Relaxed structures: R-3m Bi2GeTe4(0001) on Pnma GeS(100)

2 cells of Bi2GeTe4(0001) on 2 of GeS(100), with [1-210] along [001]; the film is strained by +1.8% and −4.0% in the plane and +1.8% along its normal. The learned potential PET-MAD placed the film on the substrate, for up to three pairs of terminations. DFT then relaxed up to 6 Å on each side of the interface, with the rest of the substrate held and the rest of the film rigid, and the same atoms of each slab alone.

The interface (8 Bi, 24 Ge, 20 S and 16 Te atoms), relaxed in r2SCAN+rVV10:
68
Lattice="0 4.4093 0 -7.2042 0 0 0 0 67.2" pbc="T T F"
Ge -4.503 2.646 7.287
Ge -0.901 2.646 7.287
S -6.301 4.247 7.598
S -2.699 4.247 7.598
S -4.499 2.056 9.629
S -0.897 2.056 9.629
Ge -6.3 0.457 9.93
Ge -2.698 0.457 9.93
Ge -4.503 3.83 12.652
Ge -0.9 3.83 12.652
S -6.304 2.235 12.947
S -2.702 2.235 12.947
S -4.503 0.03 15.017
S -0.9 0.03 15.017
Ge -6.304 1.626 15.312
Ge -2.702 1.626 15.312
Ge -4.503 2.784 17.911
Ge -0.9 2.784 17.911
S -6.304 4.379 18.207
S -2.702 4.379 18.207
S -4.503 2.174 20.276
S -0.9 2.174 20.276
Ge -6.304 0.579 20.572
Ge -2.702 0.579 20.572
Ge -4.503 3.83 23.171
Ge -0.9 3.83 23.171
S -6.304 2.235 23.466
S -2.702 2.235 23.466
S -4.503 0.03 25.536
S -0.9 0.03 25.536
Ge -6.304 1.626 25.831
Ge -2.702 1.626 25.831
Ge -4.506 2.68 28.536
Ge -0.904 2.675 28.539
S -6.307 4.279 28.838
S -2.704 4.28 28.833
S -4.505 2.066 30.886
S -0.906 2.076 30.889
Ge -6.31 0.47 31.182
Ge -2.705 0.463 31.178
Te -4.619 3.256 34.441
Te -1.016 1.036 34.454
Bi -3.47 1.045 36.217
Bi -7.063 3.249 36.218
Te -5.94 1.039 38.332
Te -2.337 3.252 38.335
Ge -1.201 1.044 40.003
Ge -4.803 3.249 40.003
Te -3.62 1.043 41.67
Te -0.018 3.248 41.67
Bi -6.037 1.046 43.791
Bi -2.435 3.25 43.791
Te -1.274 1.042 45.558
Te -4.876 3.247 45.558
Te -3.522 1.043 48.801
Te -7.124 3.248 48.801
Bi -5.967 1.047 50.57
Bi -2.365 3.252 50.57
Te -1.175 1.042 52.691
Te -4.777 3.247 52.691
Ge -3.603 1.044 54.356
Ge -0.001 3.249 54.356
Te -6.062 1.044 56.007
Te -2.46 3.248 56.007
Bi -1.315 1.048 58.137
Bi -4.918 3.252 58.137
Te -3.774 1.044 59.898
Te -0.172 3.249 59.898

The strained slab of R-3m Bi2GeTe4(0001) alone (8 Bi, 4 Ge and 16 Te atoms), relaxed in r2SCAN+rVV10:
28
Lattice="0 4.4093 0 -7.2042 0 0 0 0 40.32" pbc="T T F"
Te -1.018 1.036 7.441
Te -4.62 3.241 7.441
Bi -3.466 1.037 9.201
Bi -7.068 3.241 9.201
Te -5.941 1.036 11.313
Te -2.339 3.241 11.313
Ge -1.203 1.038 12.984
Ge -4.805 3.243 12.984
Te -3.621 1.036 14.651
Te -0.019 3.241 14.651
Bi -6.038 1.039 16.772
Bi -2.436 3.244 16.772
Te -1.275 1.036 18.54
Te -4.877 3.24 18.54
Te -3.523 1.037 21.783
Te -7.125 3.241 21.783
Bi -5.968 1.041 23.552
Bi -2.366 3.245 23.552
Te -1.176 1.036 25.673
Te -4.778 3.24 25.673
Ge -3.604 1.038 27.337
Ge -0.002 3.243 27.337
Te -6.063 1.037 28.988
Te -2.461 3.242 28.988
Bi -1.317 1.041 31.119
Bi -4.919 3.246 31.119
Te -3.775 1.038 32.879
Te -0.173 3.243 32.879
